Relaxed point defects in MgZr4N5 (I4/m)

Each is one defect in a periodic cell, named by the atoms that it adds and removes. Nearby atoms may have rearranged, and its site needn't be the most stable one. Unless it was free, the lattice is the bulk crystal's, which may come from another functional.

O in place of one N atom (Mg8N39OZr32), relaxed in r2SCAN:
80
Lattice="-7.1989 7.1989 0 7.1989 0 9.0717 14.3978 14.3978 18.1433" pbc="T T T"
N -1.461 4.288 2.269
Zr -4.966 7.978 2.269
Zr 1.456 2.854 4.534
N 0.69 5.062 4.542
N -2.136 6.513 4.542
Mg 0.003 7.2 4.548
Zr -2.849 8.655 4.548
N 4.295 1.46 6.807
Mg 3.602 3.601 6.805
Zr 0.758 5.05 6.807
N 2.909 5.743 6.808
N 0.003 7.2 6.806
Zr 2.153 7.955 6.807
Zr -0.752 9.352 6.807
N -1.455 11.493 6.802
Mg 0.003 7.201 9.045
N 6.518 2.128 9.085
N 3.602 3.601 9.073
Zr 5.748 4.349 9.063
Zr 2.856 5.747 9.076
N 5.063 6.514 9.068
N 2.131 7.885 9.085
Zr 4.35 8.655 9.062
Zr 1.456 10.053 9.076
N 0.69 12.261 9.068
N 8.657 2.894 11.34
Zr 7.96 5.073 11.341
Zr 5.076 6.443 11.341
N 7.202 7.2 11.341
N 4.289 8.663 11.341
Zr 6.445 9.328 11.341
Mg 3.603 10.8 11.34
N 5.748 11.507 11.34
N 2.916 12.935 11.34
Zr 2.13 15.157 11.341
Zr 10.054 5.746 13.618
N 9.341 7.888 13.613
N 6.515 9.339 13.613
Zr 8.655 10.053 13.619
N 3.603 10.8 13.608
Zr 5.748 11.547 13.605
N 7.886 12.273 13.596
N 5.075 13.716 13.596
Mg 7.202 14.399 13.641
Zr 4.35 15.854 13.606
Zr 12.25 6.445 15.875
N 11.494 8.658 15.874
N 8.661 10.107 15.879
Mg 10.801 10.8 15.876
Zr 7.957 12.249 15.875
N 10.108 12.941 15.874
N 7.202 14.399 15.875
Zr 9.352 15.154 15.875
Zr 6.447 16.55 15.874
N 5.743 18.692 15.879
N 13.714 9.339 18.14
N 10.801 10.8 18.144
Zr 12.947 11.547 18.147
Zr 10.054 12.945 18.135
Mg 7.202 14.399 18.133
N 9.341 15.087 18.14
Zr 11.549 15.854 18.147
Zr 8.655 17.251 18.135
N 12.274 13.716 18.157
N 7.886 19.471 18.157
N 15.866 10.114 20.412
Zr 15.178 12.17 20.413
Zr 12.172 13.622 20.413
O 14.4 14.399 20.408
N 11.509 15.854 20.412
Zr 13.624 16.63 20.413
Mg 10.801 17.999 20.412
N 10.094 20.146 20.412
Zr 17.253 12.946 22.677
N 16.528 15.084 22.668
N 13.717 16.526 22.668
N 10.801 17.999 22.68
Zr 12.947 18.746 22.69
N 15.86 17.306 24.946
Zr 19.449 13.644 24.95

One interstitial H atom (HMg4N20Zr16), relaxed in r2SCAN with the lattice free:
41
Lattice="0.0018 -7.2037 4.5462 7.218 -7.2077 9.0887 -0.0127 14.4119 0.0072" pbc="T T T"
Zr 0.747 -2.152 2.277
N -0.003 -0.004 2.273
N 1.425 2.913 2.27
Zr 0.749 5.061 2.27
N 0.088 7.161 2.347
N 1.425 10.109 2.278
Zr 1.47 -4.353 4.533
N 0.686 -2.146 4.543
Zr 2.856 -1.451 4.541
Mg 0.009 -0.011 4.533
N 2.139 0.7 4.55
Zr 2.852 5.763 4.548
Zr 1.453 2.857 4.56
N 3.589 3.612 4.563
N 0.7 5.054 4.556
Mg -0.004 7.204 4.552
N 2.155 7.904 4.559
Zr 2.143 -6.443 6.822
Mg 3.592 -3.593 6.825
N 2.909 -1.471 6.822
Zr 5.051 -0.755 6.8
Zr 2.155 0.746 6.834
N 4.306 1.465 6.833
Mg 3.609 3.604 6.819
N 2.907 5.75 6.817
Zr 5.049 6.485 6.81
N 4.179 -5.657 6.895
N 5.025 -0.794 9.018
N 6.562 2.223 9.019
N 5.074 -7.898 9.074
Zr 4.348 -5.772 9.075
N 6.515 -5.057 9.082
Zr 5.754 -2.866 9.082
Zr 4.371 1.451 9.134
N 3.591 3.597 9.086
Zr 5.744 4.357 9.085
H 5.722 0.726 10.282
Zr 6.431 2.121 11.341
N 5.762 -10.124 11.362
Zr 6.456 -5.068 11.368
N 5.757 -2.895 11.352

One interstitial F atom (FMg8N40Zr32), relaxed in r2SCAN with the lattice free:
81
Lattice="-7.2182 7.2222 -0.0163 7.2092 0.0115 -9.105 14.4087 -14.4311 -18.1994" pbc="T T T"
Zr 15.13 -9.344 -25.064
N 14.396 -7.2 -25.054
N 18.691 -12.957 -25.029
Mg 17.995 -10.823 -25.036
Zr 15.843 -11.565 -22.771
N 17.985 -10.832 -22.757
N 15.091 -9.341 -22.769
N 12.249 -7.885 -22.776
Mg 14.394 -7.196 -22.767
Zr 11.547 -5.776 -22.766
N 15.835 -11.526 -20.482
N 12.939 -10.137 -20.491
Zr 15.139 -9.35 -20.467
Zr 12.256 -7.953 -20.476
N 14.4 -7.201 -20.481
Zr 9.329 -6.471 -20.46
N 11.487 -5.741 -20.49
Mg 10.783 -3.607 -20.497
N 13.706 -12.274 -18.216
Zr 12.947 -10.068 -18.216
Zr 10.046 -8.691 -18.208
N 12.251 -7.899 -18.217
Mg 7.204 -7.215 -18.174
Mg 14.404 -7.205 -18.2
N 9.386 -6.501 -18.186
Zr 11.558 -5.754 -18.219
Zr 8.639 -4.348 -18.216
N 10.792 -3.605 -18.218
N 7.88 -2.129 -18.219
Zr 12.236 -7.993 -15.955
Zr 6.43 -5.07 -15.953
Mg 10.801 -3.589 -15.951
Zr 7.955 -2.176 -15.967
N 10.082 -8.674 -15.945
Zr 9.333 -6.451 -15.943
N 11.503 -5.755 -15.919
N 8.651 -4.294 -15.939
N 5.731 -2.914 -15.944
N 7.18 0.016 -15.944
N 4.837 -0.93 -13.829
Zr 10.017 -8.662 -13.662
N 9.352 -6.506 -13.662
N 6.486 -5.072 -13.669
Zr 8.629 -4.345 -13.654
N 10.8 -3.62 -13.671
Zr 5.721 -2.872 -13.674
N 7.876 -2.137 -13.662
Zr 4.302 1.517 -13.684
F 5.987 0.577 -12.713
Zr 6.444 -5.07 -11.376
N 8.646 -4.296 -11.379
N 5.735 -2.898 -11.403
N 2.905 -1.462 -11.396
Zr 2.121 0.768 -11.385
N 4.218 1.523 -11.354
Mg 3.579 3.618 -11.386
Zr 7.962 -2.133 -11.348
Zr 5.01 -0.772 -11.35
N 6.5 -5.064 -9.111
Zr 5.75 -2.844 -9.113
Zr 2.819 -1.446 -9.11
N 5.032 -0.697 -9.123
N 2.12 0.697 -9.118
Zr 4.337 1.47 -9.12
Zr 1.438 2.856 -9.115
N 3.586 3.625 -9.104
N 0.691 5.046 -9.093
Zr 5.039 -0.738 -6.859
Zr 2.164 0.762 -6.856
Zr -0.768 2.185 -6.857
N -1.487 4.32 -6.853
N 2.892 -1.464 -6.832
N 1.439 2.922 -6.845
Mg 0.152 -0.086 -4.71
N -0.659 2.423 -4.695
Zr 2.854 -1.464 -4.554
N 2.134 0.708 -4.554
Zr -1.475 4.406 -4.574
Zr -0.771 2.189 -2.256
N -4.304 5.756 -2.292
N 0.182 -0.091 -2.011

One interstitial O atom (Mg8N40OZr32), relaxed in r2SCAN with the lattice free:
81
Lattice="-7.2217 7.2226 0.0143 -7.2139 -0.0102 -9.1061 -14.4374 -14.4753 -18.2207" pbc="T T T"
N -23.124 -10.163 -25.035
Zr -26.696 -6.505 -25.032
Zr -20.201 -11.626 -22.784
N -20.941 -9.438 -22.804
N -23.82 -7.962 -22.752
Zr -24.517 -5.796 -22.763
N -21.431 -7.35 -20.777
N -17.477 -12.924 -20.586
Mg -18.052 -10.861 -20.505
Zr -20.887 -9.391 -20.531
N -18.725 -8.718 -20.499
Zr -19.498 -6.511 -20.531
Zr -22.414 -5.127 -20.477
N -23.102 -2.951 -20.482
O -15.711 -13.873 -19.23
Zr -15.904 -10.077 -18.219
Zr -18.794 -8.706 -18.219
N -16.586 -7.934 -18.213
N -19.513 -6.543 -18.224
Zr -17.286 -5.815 -18.221
Zr -20.201 -4.38 -18.196
N -18.062 -3.654 -18.217
N -20.958 -2.158 -18.206
N -15.061 -12.028 -18.068
N -12.978 -11.551 -15.943
Zr -13.701 -9.385 -15.924
Zr -16.604 -7.987 -15.923
N -14.429 -7.244 -15.939
N -17.359 -5.777 -15.943
Zr -15.188 -5.106 -15.938
Mg -18.054 -3.643 -15.933
N -15.886 -2.949 -15.932
N -18.761 -1.479 -15.92
Zr -19.506 0.739 -15.927
Zr -11.57 -8.723 -13.679
Mg -14.42 -7.244 -13.715
N -12.226 -6.532 -13.703
Zr -12.975 -4.381 -13.673
N -18.054 -3.624 -13.677
N -10.824 -3.632 -13.662
N -13.736 -2.166 -13.66
N -15.133 -5.084 -13.649
Zr -15.888 -2.884 -13.646
N -16.584 -0.717 -13.647
Zr -17.279 1.441 -13.649
Zr -9.376 -7.982 -11.4
N -10.123 -5.774 -11.395
N -13.012 -4.337 -11.384
Mg -10.829 -3.627 -11.385
Zr -13.701 -2.172 -11.397
N -11.518 -1.476 -11.379
N -14.442 -0.015 -11.386
Zr -12.28 0.75 -11.398
Zr -15.188 2.137 -11.383
N -15.89 4.31 -11.359
N -7.916 -5.093 -9.109
Zr -8.69 -2.898 -9.096
Zr -11.607 -1.458 -9.104
Mg -14.443 -0.011 -9.106
N -12.272 0.7 -9.102
Zr -10.065 1.45 -9.123
Zr -12.99 2.853 -9.112
N -10.83 3.592 -9.098
N -13.748 5.06 -9.105
Mg -14.317 7.149 -8.99
N -9.572 -0.977 -8.928
N -5.751 -4.318 -6.842
Zr -6.452 -2.194 -6.814
Zr -9.384 -0.791 -6.803
N -7.23 -0.004 -6.835
N -10.113 1.437 -6.849
Zr -7.957 2.176 -6.816
Mg -10.821 3.608 -6.825
N -11.524 5.749 -6.826
Zr -4.373 -1.458 -4.559
Mg -7.22 -0.007 -4.557
N -5.074 0.688 -4.558
N -7.916 2.151 -4.542
Zr -8.663 4.372 -4.547
Zr -2.15 -0.741 -2.274
N -5.784 2.911 -2.279

One interstitial C atom (CMg8N40Zr32), relaxed in r2SCAN with the lattice free:
81
Lattice="-7.1778 -7.2441 0 7.2015 -0.0237 -9.0837 14.4505 -14.5831 -18.1674" pbc="T T T"
Zr 13.702 -19.713 -25.005
N 17.354 -16.066 -25.004
Zr 13.014 -17.536 -22.762
Zr 11.61 -20.408 -22.714
N 15.147 -16.788 -22.722
Mg 14.435 -14.628 -22.707
N 16.568 -13.908 -22.72
Zr 9.417 -21.096 -20.444
Mg 10.848 -18.264 -20.444
N 13.034 -17.616 -20.444
N 10.141 -16.144 -20.444
Zr 12.325 -15.511 -20.444
N 14.502 -14.661 -20.444
Zr 13.635 -12.447 -20.444
N 15.853 -11.695 -20.444
Zr 8.706 -18.989 -18.17
N 7.947 -16.755 -18.184
Zr 10.107 -16.085 -18.163
Mg 7.258 -14.572 -18.173
N 9.394 -13.889 -18.182
Zr 11.584 -13.103 -18.221
N 13.736 -12.427 -18.181
Zr 12.973 -10.179 -18.169
N 12.319 -15.382 -18.138
N 10.811 -10.898 -18.107
N 5.792 -17.512 -15.903
Zr 8.002 -16.755 -15.913
N 7.245 -14.583 -15.903
Zr 9.39 -13.823 -15.918
N 11.54 -13.147 -15.932
Zr 6.477 -12.422 -15.884
N 8.682 -11.655 -15.895
Mg 10.827 -10.963 -15.909
N 10.129 -8.774 -15.885
Zr 12.279 -8.09 -15.9
N 5.118 -15.358 -13.666
Zr 4.382 -13.08 -13.583
N 6.535 -12.403 -13.623
Zr 8.682 -11.721 -13.635
N 10.826 -10.967 -13.644
Zr 5.771 -10.156 -13.636
N 7.923 -9.487 -13.621
Zr 10.084 -8.817 -13.642
Mg 7.234 -7.305 -13.632
N 9.37 -6.622 -13.623
Zr 2.227 -13.776 -11.361
C 4.493 -13.621 -11.361
N 4.143 -12.366 -11.361
Mg 3.545 -10.614 -11.361
N 5.817 -10.151 -11.361
Zr 7.986 -9.479 -11.361
N 2.901 -8.69 -11.361
Zr 5.092 -8.016 -11.361
N 7.26 -7.329 -11.361
Zr 6.461 -5.174 -11.361
N 8.605 -4.357 -11.361
Zr 1.482 -11.665 -9.081
N 0.72 -9.473 -9.083
N 5.087 -7.994 -9.091
N 2.142 -6.593 -9.084
Zr 4.361 -5.849 -9.091
N 6.529 -5.155 -9.084
N 3.601 -3.675 -9.077
Mg 7.186 -0.069 -9.098
Zr 2.867 -8.737 -9.045
Zr 5.765 -2.977 -9.043
N -1.434 -10.221 -6.819
Zr 0.777 -9.463 -6.808
N 0.02 -7.292 -6.818
Zr 2.165 -6.531 -6.803
N 4.314 -5.855 -6.79
N 1.457 -4.363 -6.826
Mg 3.602 -3.671 -6.812
Zr 5.054 -0.799 -6.821
N -0.673 -5.131 -4.553
Zr 1.458 -4.397 -4.556
N 3.586 -3.606 -4.614
Zr 2.843 -1.469 -4.593
N -2.115 -7.971 -4.547
N -2.904 -5.8 -2.277
Zr 0.746 -2.204 -2.277

One interstitial Zn atom (Mg8N40ZnZr32), relaxed in r2SCAN with the lattice free:
81
Lattice="-7.2224 7.2335 0.0101 0.0017 -7.2191 9.1092 14.4644 14.4612 -18.1974" pbc="T T T"
Zr 12.286 13.7 -15.902
N 8.695 17.385 -15.933
Zr 12.999 11.59 -13.661
Zr 10.121 13.001 -13.672
N 9.386 15.147 -13.646
N 6.547 16.604 -13.637
Zr 8.115 12.136 -11.538
Zr 4.859 13.683 -11.539
N 7.256 14.499 -11.48
Zr 13.689 9.421 -11.388
N 8.727 10.101 -11.388
Mg 10.878 10.832 -11.386
N 10.157 12.991 -11.381
N 4.326 15.917 -11.37
Zn 6.758 13.5 -9.952
N 9.38 7.924 -9.107
Zr 11.584 8.726 -9.093
N 6.552 9.346 -9.101
Zr 8.693 10.088 -9.095
N 10.848 10.859 -9.096
Zr 5.66 11.426 -9.051
N 7.957 12.262 -9.091
Zr 2.868 13.02 -9.098
N 5.042 13.785 -9.086
N 10.161 5.775 -6.847
Zr 5.082 6.469 -6.819
N 7.235 7.234 -6.817
Zr 9.388 7.997 -6.811
N 4.331 8.711 -6.825
Zr 6.481 9.371 -6.8
N 1.474 10.16 -6.827
Mg 3.614 10.861 -6.79
N 5.778 11.551 -6.825
Zr 0.768 12.33 -6.806
N 7.927 5.079 -4.589
Zr 2.845 5.748 -4.583
N 5.067 6.548 -4.587
Mg 7.238 7.233 -4.553
Zr 1.479 10.095 -4.567
Zr 5.746 4.357 -4.547
N 2.153 7.916 -4.543
Zr 4.372 8.719 -4.548
N -0.692 9.385 -4.534
N 3.633 10.855 -4.548
Zr 6.462 2.141 -2.296
N 1.45 2.905 -2.275
Mg 3.6 3.595 -2.308
N 5.755 4.31 -2.287
Zr 0.747 5.087 -2.302
N 2.86 5.736 -2.283
Zr -2.149 6.471 -2.299
N -0.009 7.227 -2.288
Zr 2.129 7.995 -2.287
N -2.927 8.692 -2.268
N 2.198 0.718 0.016
Zr 4.358 1.443 0.002
N -0.704 2.234 0.019
Zr 1.517 2.965 -0.005
N 3.599 3.615 0.007
Zr -1.465 4.377 -0.001
N 0.687 5.111 -0.002
Zr -4.343 5.766 -0.007
N -2.151 6.542 0.001
Mg 0.001 7.239 0.009
Mg 0.255 0.544 0.485
N 2.897 -1.451 2.251
N -2.913 1.471 2.272
Mg -3.63 3.623 2.278
N -1.474 4.346 2.277
Zr -6.459 5.056 2.303
N 0.005 0.019 2.376
Zr 2.259 0.804 2.36
Zr -0.804 2.27 2.365
N 0.672 -2.152 4.538
N -2.147 -0.68 4.545
Mg -0.006 0.014 4.548
Zr -2.876 1.47 4.554
Zr -5.772 2.864 4.554
N -3.624 3.621 4.55
N -1.467 -2.917 6.832
Zr -5.039 0.775 6.818

One interstitial B atom (BMg8N40Zr32), relaxed in r2SCAN with the lattice free:
81
Lattice="-7.2499 7.1843 0 -0.0237 -7.2079 -9.0892 -14.5945 -14.4632 -18.1784" pbc="T T T"
N -16.049 -17.365 -24.983
Zr -19.674 -13.72 -24.997
N -13.895 -16.602 -22.715
N -16.776 -15.158 -22.701
Zr -17.469 -13.011 -22.715
Zr -20.364 -11.617 -22.701
N -11.66 -15.92 -20.452
N -14.58 -14.456 -20.464
N -17.417 -12.977 -20.498
Zr -15.287 -12.293 -20.484
N -16.025 -10.157 -20.458
Zr -21.077 -9.42 -20.455
Zr -12.4 -13.696 -20.444
Mg -18.193 -10.877 -20.431
N -12.419 -13.759 -18.176
Zr -10.225 -12.972 -18.176
N -15.159 -12.263 -18.176
Zr -13.067 -11.582 -18.176
N -18.146 -10.789 -18.176
Zr -16.035 -10.111 -18.176
N -13.903 -9.463 -18.176
Zr -18.968 -8.73 -18.176
N -16.816 -7.972 -18.176
Mg -21.789 -7.279 -18.176
Mg -14.9 -7.341 -18.176
Zr -8.091 -12.289 -15.912
N -13.106 -11.531 -15.897
Mg -10.942 -10.824 -15.897
N -8.765 -10.131 -15.911
Zr -13.83 -9.394 -15.89
N -11.635 -8.694 -15.906
Zr -16.766 -8.011 -15.862
Zr -12.413 -6.493 -15.913
N -17.502 -5.787 -15.892
N -14.625 -7.265 -15.833
N -9.479 -7.926 -13.651
Zr -13.067 -4.386 -13.651
N -10.938 -10.836 -13.631
Zr -8.765 -10.077 -13.642
N -6.598 -9.371 -13.637
Zr -11.698 -8.692 -13.641
Mg -14.566 -7.246 -13.631
N -12.373 -6.536 -13.644
Zr -10.172 -5.779 -13.638
N -15.253 -5.098 -13.631
N -4.361 -8.671 -11.357
Zr -9.492 -7.988 -11.401
N -7.351 -7.241 -11.43
N -10.229 -5.764 -11.371
Zr -8.068 -5.081 -11.351
N -13.082 -4.323 -11.366
Mg -10.918 -3.616 -11.366
N -8.741 -2.923 -11.352
Zr -13.806 -2.186 -11.373
Zr -5.14 -6.469 -11.35
N -5.868 -6.77 -9.087
B -4.617 -6.348 -9.087
Zr -2.7 -5.725 -9.087
N -8.068 -5.038 -9.087
Zr -5.831 -4.393 -9.087
N -10.892 -3.611 -9.087
Zr -8.754 -2.851 -9.087
N -6.553 -2.182 -9.087
Zr -11.693 -1.463 -9.087
N -9.323 -0.725 -9.087
Zr -0.716 -5.038 -6.779
N -5.832 -4.315 -6.813
Mg -3.622 -3.622 -6.831
Zr -6.506 -2.165 -6.808
N -4.339 -1.48 -6.811
Zr -9.421 -0.762 -6.816
N -7.259 -0.017 -6.799
N -10.096 1.463 -6.764
N -3.641 -3.604 -4.543
Zr -1.467 -2.845 -4.532
Zr -4.401 -1.461 -4.533
Mg -7.268 -0.014 -4.543
N -5.076 0.696 -4.53
N -7.956 2.133 -4.543
Zr -2.148 -0.739 -2.268
N -5.808 2.893 -2.271

One interstitial Al atom (AlMg8N40Zr32), relaxed in r2SCAN with the lattice free:
81
Lattice="-7.234 -7.2485 -0.0004 -7.234 -0.0005 -9.1215 -14.4631 -14.503 -18.2477" pbc="T T T"
Zr -26.75 -20.983 -25.106
Mg -25.343 -18.192 -25.082
N -23.176 -17.489 -25.074
Zr -24.578 -20.289 -22.807
Zr -23.147 -17.427 -22.778
N -21.013 -16.657 -22.83
Mg -21.708 -14.514 -22.825
N -19.572 -13.814 -22.847
N -18.082 -10.891 -22.792
Zr -22.452 -19.58 -20.567
Zr -19.588 -13.748 -20.567
N -17.401 -13.04 -20.574
N -23.163 -17.437 -20.511
Zr -20.937 -16.679 -20.542
N -18.777 -15.968 -20.541
Zr -17.623 -12.861 -18.446
Zr -20.197 -18.862 -18.265
N -21.009 -16.643 -18.255
Zr -18.849 -15.984 -18.27
N -19.612 -13.835 -18.265
Zr -15.887 -10.123 -18.262
N -16.597 -15.156 -18.202
N -15.19 -12.417 -18.207
Al -15.764 -13.859 -17.202
N -17.215 -13.134 -16.076
N -18.836 -16.015 -15.962
N -14.498 -14.492 -16.044
Zr -19.573 -13.747 -15.978
N -12.963 -11.573 -15.971
N -15.979 -10.084 -15.96
Zr -13.712 -9.359 -15.961
Zr -16.81 -15.53 -15.762
Zr -15.126 -12.005 -15.76
Zr -17.322 -13.012 -13.7
Zr -12.985 -11.621 -13.668
N -18.078 -10.878 -13.706
Zr -15.94 -10.087 -13.651
N -13.782 -9.381 -13.681
Zr -11.616 -8.733 -13.658
N -12.295 -6.557 -13.714
N -16.615 -15.208 -13.641
N -15.143 -12.336 -13.641
Mg -10.858 -10.837 -11.463
Zr -13.688 -9.461 -11.451
N -14.452 -7.257 -11.465
Zr -12.242 -6.459 -11.476
N -14.478 -14.511 -11.429
Zr -15.229 -12.333 -11.431
N -13.008 -11.566 -11.423
N -15.935 -10.154 -11.387
N -11.54 -8.714 -11.408
Zr -9.365 -8.018 -11.419
N -10.137 -5.783 -11.42
Mg -14.083 -7.423 -9.456
Zr -13.052 -11.609 -9.156
N -13.764 -9.426 -9.152
N -12.257 -6.551 -9.155
Mg -14.476 -14.488 -9.149
N -10.871 -10.817 -9.143
Zr -11.547 -8.738 -9.131
N -9.37 -7.942 -9.129
Zr -10.106 -5.768 -9.144
N -7.947 -5.099 -9.125
N -10.844 -3.624 -9.138
Zr -8.692 -2.907 -9.125
N -11.561 -8.696 -6.858
N -10.162 -5.786 -6.867
N -5.747 -4.323 -6.862
Zr -6.462 -2.213 -6.857
Mg -10.858 -10.842 -6.848
Zr -9.378 -7.992 -6.84
N -7.233 -7.235 -6.84
Zr -7.976 -5.097 -6.833
N -9.398 -7.918 -4.557
Mg -7.226 -7.239 -4.557
N -7.915 -5.12 -4.562
Zr -5.76 -4.372 -4.577
Zr -4.383 -1.463 -4.579
N -5.762 -4.332 -2.293
Mg -3.615 -3.612 -2.296
Zr -2.173 -0.766 -2.316

One interstitial P atom (Mg8N40PZr32), relaxed in r2SCAN with the lattice free:
81
Lattice="-7.239 7.26 0.0223 -7.2358 -0.0249 -9.1057 -14.5002 -14.5984 -18.2282" pbc="T T T"
N -23.189 -10.285 -25.054
Zr -26.765 -6.591 -25.039
Zr -20.265 -11.731 -22.767
N -21.025 -9.505 -22.77
N -23.874 -8.041 -22.761
Zr -24.579 -5.915 -22.759
N -17.33 -13.09 -20.495
Mg -18.11 -10.981 -20.496
Zr -20.992 -9.494 -20.468
N -18.85 -8.843 -20.489
N -21.714 -7.353 -20.475
Zr -19.571 -6.582 -20.472
Zr -22.474 -5.207 -20.475
N -23.2 -3.057 -20.493
N -15.174 -12.43 -18.21
Zr -15.938 -10.211 -18.222
Zr -18.884 -8.823 -18.178
N -16.694 -8.058 -18.171
N -19.566 -6.654 -18.196
Zr -17.353 -5.868 -18.215
Zr -20.248 -4.462 -18.185
N -18.103 -3.687 -18.178
N -21.018 -2.263 -18.175
Mg -14.518 -7.3 -18.013
Zr -13.739 -9.49 -15.957
N -13.028 -11.664 -15.942
Zr -16.671 -8.086 -15.93
N -14.474 -7.324 -15.904
N -17.405 -5.857 -15.926
Zr -15.236 -5.166 -15.92
Mg -18.107 -3.702 -15.928
N -15.927 -3.003 -15.922
N -18.813 -1.528 -15.94
Zr -19.529 0.702 -15.912
N -16.826 -1.001 -13.795
Zr -11.647 -8.792 -13.685
Mg -14.484 -7.323 -13.661
N -12.269 -6.625 -13.659
N -15.154 -5.163 -13.656
Zr -12.968 -4.455 -13.662
N -18.114 -3.705 -13.659
Zr -15.954 -2.965 -13.651
N -13.758 -2.26 -13.666
N -18.071 3.544 -13.638
Zr -17.202 1.324 -13.533
N -15.515 0.435 -12.417
Zr -9.542 -8.163 -11.362
N -12.997 -4.469 -11.372
Mg -10.837 -3.679 -11.373
Zr -13.636 -2.409 -11.362
N -11.499 -1.556 -11.384
Zr -12.109 0.775 -11.361
N -10.272 -5.756 -11.301
P -14.403 -0.08 -11.287
Zr -15.258 2.271 -11.329
N -15.934 4.337 -11.35
N -7.956 -5.089 -9.059
Zr -8.703 -2.897 -9.088
Zr -11.632 -1.505 -9.115
N -9.389 -0.729 -9.095
Mg -7.218 -0.031 -9.081
N -12.286 0.677 -9.059
Zr -10.08 1.429 -9.096
Zr -12.997 2.837 -9.089
N -10.842 3.594 -9.077
N -13.78 5.062 -9.073
N -5.757 -4.378 -6.826
Zr -6.453 -2.245 -6.841
Zr -9.416 -0.817 -6.838
N -7.233 -0.03 -6.848
N -10.114 1.409 -6.771
Zr -7.979 2.158 -6.82
Mg -10.825 3.578 -6.788
N -11.546 5.758 -6.793
Mg -7.07 -0.122 -4.774
N -7.878 2.417 -4.67
N -5.05 0.697 -4.564
Zr -4.346 -1.491 -4.534
Zr -8.706 4.401 -4.546
Zr -2.137 -0.751 -2.258
N -5.745 2.954 -2.264
